Monoclinic La2Pt2NiPd7 from first principles

This crystal was derived from LaPtPd4 (Cmmm; itself a constructed crystal) by replacing 12.5% of the Pd by Ni in an ordered pattern.

How was it computed?
We optimised the atoms and lattice with plane-wave r2SCAN, keeping the symmetry. For comparison we relaxed it with PBEsol and the machine-learned potential MACE-MPA-0.

Computing times, on virtual CPUs of a shared AMD EPYC server
Method | k-points | One run
r2SCAN | 7×7×7 | 2.7 min on 2 CPUs
PBEsol | 7×7×7 | 2.1 min on 1 CPU
r2SCAN+rVV10 | 7×7×7 | 85 s on 2 CPUs
MACE-MPA-0 | n/a | under 1 s on 1 CPU
One run is the wall time to compute the 12-atom cell from scratch, at fixed geometry with those k-points, plus any analysis of its bands, orbitals and charges, which differs between methods.

The properties listed below are for a state with no moment on Ni. The density of states is a broadened average over interpolated bands, and can be 20% or more from the value at the Fermi level itself.

Where are the atoms?
The crystal is monoclinic (C2/m). Its primitive cell in POSCAR format:
La2Pt2NiPd7
1.0
-5.2719 -0.0984 0
2.5504 -4.5702 4.4363
2.7214 4.6685 4.4363
Ni Pd La Pt
1 7 2 2
Direct
0 0 0.5
0.5 0.5 0
0 0.5 0
0.5 0 0.5
0.4883 0.1643 0.8299
0.9941 0.6701 0.3357
0.5117 0.8357 0.1701
0.0059 0.3299 0.6643
0 0 0
0.5 0.5 0.5
0.7699 0.2463 0.2537
0.2301 0.7537 0.7463

What is known of its stability?
At 0 K, PBEsol finds no imaginary vibration at the zone centre. Its r2SCAN energy of mixing from LaPtPd4 and LaPtNi4 in the Cmmm structure is +5 meV/atom.

What does the calculation predict?
Property | r2SCAN | PBEsol | MACE-MPA-0
Formation energy (eV/atom) | −0.632 | −0.575 | −0.613
Volume per atom (Å³) | 18.00 | 17.55 | 18.62
Bulk modulus (GPa) | 151 | 161 | 128
Density of states within 0.4 eV of E_F (states/eV per atom) | 0.75 | 0.79 | n/a
Shear modulus (GPa) | 53 | 61 | 49
Debye temperature from elasticity (K) | 277 | 294 | 267

It has no band gap in r2SCAN.